Relaxed structures from a DFT study of Os on Zr's site in ZrO2 (P21/c)

They can include metastable forms and reference structures, such as a clean host or a free molecule. Learned potentials proposed many of the starting structures, and made any amorphous part.

A periodic cell (O96OsZr47, charge -3, net moment 1 μB), relaxed in HSE06:
144
Lattice="-4.2917 -10.4497 -5.2508 4.2917 -10.4497 5.2508 -11.1685 5.2249 5.2802" pbc="T T T"
Zr -3.398 -10.273 -3.745
O -4.956 -9.113 -2.742
O -4.491 -6.586 -2.505
O -4.513 -11.767 -2.45
O -2.621 -14.768 -1.832
O -7.804 -9.577 -1.79
O -2.618 -9.568 -1.823
O -2.619 -4.359 -1.844
Zr -6.071 -10.672 -1.505
Zr -6.038 -5.437 -1.528
Zr -3.82 -13.275 -1.097
Zr -8.969 -8.052 -1.082
Zr -3.805 -8.078 -1.109
O -2.12 -17.375 -0.775
O -7.259 -12.186 -0.789
O -2.105 -12.161 -0.788
O -12.39 -6.954 -0.78
O -7.24 -6.95 -0.799
O -2.097 -6.96 -0.797
O -0.241 -19.702 -0.137
O -5.388 -14.393 -0.122
O -0.238 -14.421 -0.123
O -10.523 -9.184 -0.1
O -5.387 -9.178 -0.117
O -0.232 -9.163 -0.118
O -10.534 -3.969 -0.108
O -0.229 -3.982 -0.137
O -5.37 -3.946 -0.121
O -10.069 -6.497 0.146
O -4.916 -6.485 0.119
O -4.941 -11.715 0.153
O -3.053 -13.94 0.803
O -8.204 -8.713 0.82
O -3.067 -8.726 0.809
O -13.363 -3.539 0.812
O -8.211 -3.494 0.821
O -3.035 -3.485 0.778
Zr -1.341 -18.105 1.09
Zr -6.506 -12.858 1.111
Zr -1.315 -12.817 1.101
Zr -11.65 -7.616 1.127
Zr -6.479 -7.611 1.106
Zr -1.323 -7.639 1.109
Zr -11.663 -2.407 1.115
Zr -6.477 -2.392 1.101
Zr -1.318 -2.319 1.051
Zr 0.901 -15.468 1.516
Zr -4.228 -15.44 1.537
Zr -9.4 -10.222 1.549
Zr -4.25 -10.233 1.539
Zr -9.401 -5.009 1.548
Zr -4.234 -4.987 1.509
Zr 0.9 -4.982 1.515
Zr -4.256 0.234 1.541
Zr 1.06 -10.222 1.695
O -2.51 -16.542 1.83
O -7.686 -11.344 1.835
O -2.538 -11.345 1.847
O -7.665 -6.096 1.821
O -2.524 -6.103 1.818
O -7.674 -0.881 1.833
O -2.534 -0.861 1.836
O -12.801 -6.115 1.874
O -5.814 -14.335 2.517
O -0.648 -14.321 2.497
O -10.96 -9.097 2.53
O -5.812 -9.106 2.507
O -0.733 -9.088 2.536
O -10.964 -3.886 2.526
O -5.806 -3.88 2.504
O -0.65 -3.851 2.49
O -5.831 1.355 2.531
O -5.336 -6.568 2.742
O -0.204 -6.543 2.748
O -5.365 -17.015 2.77
O -10.508 -11.78 2.773
O -5.368 -11.799 2.773
O -0.2 -11.776 2.768
O -10.479 -6.565 2.778
O -10.507 -1.361 2.776
O -5.36 -1.345 2.761
O -8.649 -14.786 3.428
O -3.482 -14.787 3.442
O -8.638 -9.576 3.426
O -3.5 -9.578 3.444
O -3.486 -4.328 3.416
O -8.645 0.897 3.436
O -8.639 -4.352 3.451
O 1.552 -9.485 3.569
Zr -6.934 -15.897 3.739
Zr -6.946 -10.704 3.749
Zr -1.757 -10.656 3.735
Zr -6.919 -5.468 3.735
Zr -1.774 -5.429 3.716
Zr -6.934 -0.206 3.739
Zr -12.083 -10.682 3.759
Zr -12.051 -5.445 3.78
Zr -12.07 -0.242 3.755
Zr 0.557 -13.245 4.144
Zr -9.894 -13.348 4.184
Zr -4.676 -13.283 4.17
Zr -9.83 -8.061 4.184
Zr -4.674 -8.063 4.153
Zr 0.414 -8.014 4.192
Zr -9.841 -2.853 4.188
Zr -4.69 -2.844 4.169
Zr -9.877 2.441 4.185
O 2.232 -12.142 4.403
O -8.079 -7.005 4.423
O -2.957 -6.952 4.449
O -8.135 -12.195 4.476
O -2.962 -12.174 4.465
O -8.121 -1.715 4.463
O -6.228 -9.22 5.132
O -6.258 -3.974 5.134
O -1.135 -9.171 5.169
O -10.941 -11.746 5.398
O -5.793 -11.743 5.4
O -0.633 -11.702 5.384
O -10.937 -6.504 5.408
O -5.779 -6.511 5.375
O -0.658 -6.461 5.399
O -10.934 -1.275 5.407
O -5.786 -1.264 5.387
O -10.763 3.779 5.589
O -9.035 -8.817 6.022
O -3.934 -8.711 6.068
O 1.173 -8.656 6.132
O -9.051 -3.492 6.078
O -3.933 -3.512 6.059
O -9.019 1.67 6.058
Zr -7.304 -7.694 6.356
Zr -2.219 -7.605 6.373
Zr -7.353 -2.356 6.366
Zr -5.101 -10.241 6.808
Zr -5.165 -5.025 6.815
O -8.593 -6.325 6.98
O -8.553 -11.374 7.111
O -3.399 -6.099 7.087
O -8.556 -0.89 7.118
O -6.704 -3.817 7.738
O -6.685 -9.134 7.781
O -6.178 -6.563 8.007
Os -7.919 -5.342 8.641

A periodic cell (O96OsZr47, charge -3, net moment 1 μB), relaxed in HSE06:
144
Lattice="-4.2917 -10.4497 -5.2508 4.2917 -10.4497 5.2508 -11.1685 5.2249 5.2802" pbc="T T T"
Zr -3.409 -10.244 -3.717
O -4.988 -9.106 -2.676
O -4.49 -6.568 -2.494
O -4.534 -11.775 -2.439
O -2.618 -4.34 -1.857
O -2.611 -14.79 -1.813
O -7.795 -9.568 -1.81
O -2.636 -9.551 -1.83
Zr -6.071 -10.662 -1.482
Zr -6.068 -5.477 -1.49
Zr -3.83 -13.29 -1.094
Zr -8.968 -8.06 -1.085
Zr -3.845 -8.061 -1.06
O -2.067 -17.404 -0.808
O -7.273 -12.171 -0.778
O -2.149 -12.158 -0.8
O -7.251 -6.995 -0.77
O -12.392 -6.94 -0.765
O -2.107 -6.947 -0.803
O -0.233 -9.151 -0.208
O -5.393 -14.415 -0.124
O -0.198 -14.395 -0.115
O -10.53 -9.186 -0.125
O -5.397 -9.198 -0.061
O -10.516 -3.96 -0.145
O -5.377 -3.953 -0.119
O -0.223 -3.991 -0.1
O -0.166 -19.558 0.033
O -10.067 -6.489 0.13
O -4.942 -11.733 0.16
O -4.941 -6.506 0.16
O -3.059 -13.968 0.8
O -3.039 -8.743 0.799
O -13.285 -3.577 0.806
O -3.035 -3.494 0.762
O -8.255 -3.365 0.807
O -8.26 -8.717 0.866
Zr -1.305 -18.095 1.1
Zr -6.503 -12.841 1.115
Zr -1.321 -12.847 1.071
Zr -1.296 -7.662 1.095
Zr -11.621 -7.611 1.137
Zr -11.657 -2.385 1.102
Zr -6.484 -2.369 1.094
Zr -1.312 -2.349 1.08
Zr -6.608 -7.571 1.271
Zr -4.234 -15.464 1.531
Zr 0.912 -15.412 1.486
Zr 1.194 -10.392 1.462
Zr -4.259 -5.005 1.534
Zr 0.921 -5.008 1.535
Zr -9.399 -4.947 1.481
Zr -4.235 0.228 1.517
Zr -9.426 -10.254 1.577
Zr -4.253 -10.219 1.552
O -7.557 -5.802 1.61
O -2.533 -11.354 1.831
O -7.681 -11.326 1.844
O -2.512 -6.122 1.824
O -7.677 -0.855 1.827
O -2.534 -0.881 1.828
O -2.538 -16.574 1.856
O -12.809 -6.13 1.876
O -5.805 -14.33 2.495
O -0.654 -14.336 2.504
O -10.958 -9.09 2.505
O -0.633 -9.124 2.47
O -0.636 -3.866 2.502
O -10.965 -3.85 2.487
O -5.8 -3.845 2.519
O -5.804 1.355 2.49
O -5.792 -9.126 2.551
O -0.15 -11.813 2.701
O -0.183 -6.578 2.748
O -5.357 -1.327 2.749
O -5.368 -17.019 2.756
O -10.527 -11.862 2.768
O -5.37 -11.789 2.77
O -10.449 -6.51 2.762
O -5.313 -6.523 2.789
O -10.515 -1.315 2.773
O -8.65 -14.779 3.399
O 1.662 -9.629 3.38
O -3.46 -9.536 3.428
O -7.736 -7.428 3.409
O -8.651 -4.29 3.383
O -3.461 -4.312 3.411
O -8.628 0.914 3.439
O -3.493 -14.799 3.456
O -8.774 -9.744 3.552
Zr -6.935 -15.901 3.726
Zr -1.719 -10.645 3.666
Zr -1.771 -5.462 3.713
Zr -6.934 -0.209 3.731
Zr -6.963 -10.674 3.78
Zr -12.026 -10.637 3.768
Zr -7.058 -5.51 3.75
Zr -12.08 -5.444 3.751
Zr -12.085 -0.222 3.757
Zr 0.51 -13.278 4.13
Zr -4.657 -13.25 4.145
Zr 0.526 -8.094 4.113
Zr -9.856 -2.821 4.15
Zr -9.881 -13.36 4.218
Zr -4.727 -8.062 4.173
Zr -9.566 -7.887 4.172
Zr -4.7 -2.85 4.15
Zr -9.853 2.409 4.243
O -2.926 -12.159 4.429
O 2.274 -12.201 4.352
O -8.113 -12.233 4.465
O -2.981 -6.929 4.467
O -8.115 -1.711 4.467
O -1.072 -9.169 5.107
O -6.235 -9.211 5.183
O -6.241 -3.974 5.152
O -10.923 -11.693 5.406
O -5.797 -11.714 5.391
O -0.608 -11.702 5.353
O -11.024 -6.506 5.363
O -5.841 -6.534 5.418
O -0.626 -6.497 5.368
O -8.528 -6.172 5.352
O -10.931 -1.275 5.401
O -5.792 -1.276 5.394
O -10.802 3.815 5.588
O 1.242 -8.723 6.039
O -3.911 -8.719 6.055
O -9.026 -8.625 6.098
O -9.088 -3.463 6.063
O -3.922 -3.514 6.051
O -9.016 1.677 6.076
Zr -2.196 -7.612 6.337
Zr -7.366 -2.395 6.367
Zr -7.362 -7.464 6.543
Zr -5.126 -10.197 6.806
Zr -5.128 -4.995 6.783
O -8.54 -11.318 7.073
O -3.405 -6.12 7.084
O -8.53 -0.883 7.109
O -6.678 -9.082 7.836
O -6.767 -3.953 7.769
O -6.172 -6.552 8.076
Os -7.95 -5.597 8.491

A periodic cell (O96OsZr47, charge -4), relaxed in HSE06:
144
Lattice="-4.2917 -10.4497 -5.2508 4.2917 -10.4497 5.2508 -11.1685 5.2249 5.2802" pbc="T T T"
Zr -3.497 -10.244 -3.803
O -5.031 -9.106 -2.681
O -4.524 -11.752 -2.462
O -4.507 -6.6 -2.509
O -2.64 -9.539 -1.857
O -2.604 -14.738 -1.832
O -7.793 -9.56 -1.778
O -2.684 -4.46 -1.809
Zr -6.075 -10.693 -1.49
Zr -6.057 -5.449 -1.534
Zr -3.836 -13.267 -1.117
Zr -8.974 -8.067 -1.087
Zr -3.817 -8.078 -1.101
O -2.113 -17.393 -0.79
O -2.122 -12.132 -0.784
O -12.356 -6.979 -0.813
O -7.243 -6.956 -0.799
O -2.087 -6.986 -0.792
O -7.296 -12.147 -0.684
O -0.149 -19.356 -0.051
O -5.387 -14.385 -0.12
O -0.247 -14.356 -0.139
O -10.519 -9.194 -0.108
O -5.383 -9.18 -0.074
O -0.229 -9.169 -0.131
O -10.507 -3.969 -0.11
O -5.436 -3.976 -0.121
O -0.233 -3.987 -0.146
O -4.915 -6.498 0.114
O -4.943 -11.719 0.155
O -10.063 -6.496 0.152
O -3.063 -13.93 0.793
O -8.202 -8.713 0.83
O -3.046 -8.746 0.811
O -13.279 -3.574 0.762
O -8.211 -3.487 0.83
O -3.102 -3.517 0.784
Zr -1.404 -2.244 0.976
Zr -1.355 -18.096 1.113
Zr -6.52 -12.849 1.132
Zr -1.326 -12.819 1.086
Zr -11.682 -7.597 1.114
Zr -6.481 -7.613 1.104
Zr -1.306 -7.644 1.109
Zr -11.668 -2.416 1.116
Zr -6.481 -2.389 1.114
Zr 0.909 -15.454 1.504
Zr -4.234 -15.436 1.526
Zr -4.248 -10.229 1.549
Zr -9.403 -5.005 1.548
Zr -4.234 -5.002 1.513
Zr 0.898 -4.959 1.514
Zr -4.206 0.212 1.548
Zr 1.055 -10.284 1.636
Zr -9.413 -10.215 1.559
O -2.511 -16.49 1.818
O -2.545 -11.345 1.845
O -7.667 -6.087 1.809
O -2.516 -6.122 1.82
O -7.696 -0.893 1.832
O -7.696 -11.339 1.875
O -12.84 -6.134 1.867
O -2.731 -1.064 2.07
O -5.789 -14.325 2.521
O -0.667 -14.338 2.48
O -10.955 -9.066 2.525
O -5.813 -9.103 2.525
O -0.644 -9.105 2.528
O -10.957 -3.885 2.527
O -5.801 -3.892 2.5
O -0.629 -3.876 2.523
O -5.817 1.332 2.514
O -0.222 -11.81 2.74
O -5.344 -6.581 2.72
O -5.319 -17.028 2.764
O -5.362 -11.787 2.782
O -10.504 -11.706 2.792
O -0.196 -6.575 2.753
O -10.498 -6.54 2.78
O -10.508 -1.364 2.788
O -5.409 -1.358 2.779
O -8.58 -14.796 3.421
O -3.485 -14.778 3.445
O -3.481 -9.565 3.433
O -3.475 -4.331 3.418
O -8.644 0.884 3.416
O -8.642 -9.56 3.453
O -8.642 -4.347 3.465
O 1.617 -9.664 3.637
Zr -6.91 -15.915 3.727
Zr -1.745 -10.667 3.731
Zr -6.909 -5.452 3.725
Zr -12.096 -5.427 3.741
Zr -1.747 -5.43 3.71
Zr -6.939 -0.22 3.74
Zr -12.08 -10.659 3.772
Zr -6.926 -10.664 3.758
Zr -12.079 -0.237 3.761
Zr -9.805 -13.304 4.122
Zr 0.485 -13.326 4.136
Zr -9.882 2.428 4.105
Zr -4.673 -13.279 4.176
Zr 0.478 -8.077 4.169
Zr -9.823 -8.031 4.18
Zr -4.668 -8.048 4.16
Zr -9.838 -2.842 4.2
Zr -4.671 -2.848 4.177
O 2.183 -12.365 4.265
O -8.062 -7.01 4.385
O -2.945 -6.955 4.437
O -8.101 -12.163 4.47
O -2.962 -12.165 4.469
O -8.12 -1.722 4.472
Os 3.16 -10.65 4.706
O -6.218 -9.189 5.144
O -1.115 -9.186 5.128
O -6.247 -3.954 5.106
O -5.766 -6.475 5.29
O -5.787 -11.725 5.402
O -0.637 -11.723 5.383
O -10.948 -11.635 5.398
O -10.939 -6.479 5.407
O -0.646 -6.458 5.373
O -10.936 -1.274 5.413
O -5.787 -1.265 5.408
O -10.718 3.827 5.438
O -3.897 -3.535 6.044
O -9.034 1.682 6.039
O -9.071 -8.736 6.075
O -3.907 -8.723 6.053
O -9.085 -3.455 6.137
O 1.092 -8.572 6.191
Zr -7.317 -7.587 6.38
Zr -2.185 -7.612 6.354
Zr -7.341 -2.367 6.397
Zr -5.115 -10.225 6.8
Zr -5.154 -5.037 6.821
O -8.492 -6.103 6.875
O -8.552 -11.372 7.094
O -3.316 -6.085 7.057
O -8.547 -0.873 7.128
O -6.501 -3.725 7.683
O -6.729 -9.166 7.768
O -5.95 -6.735 7.8
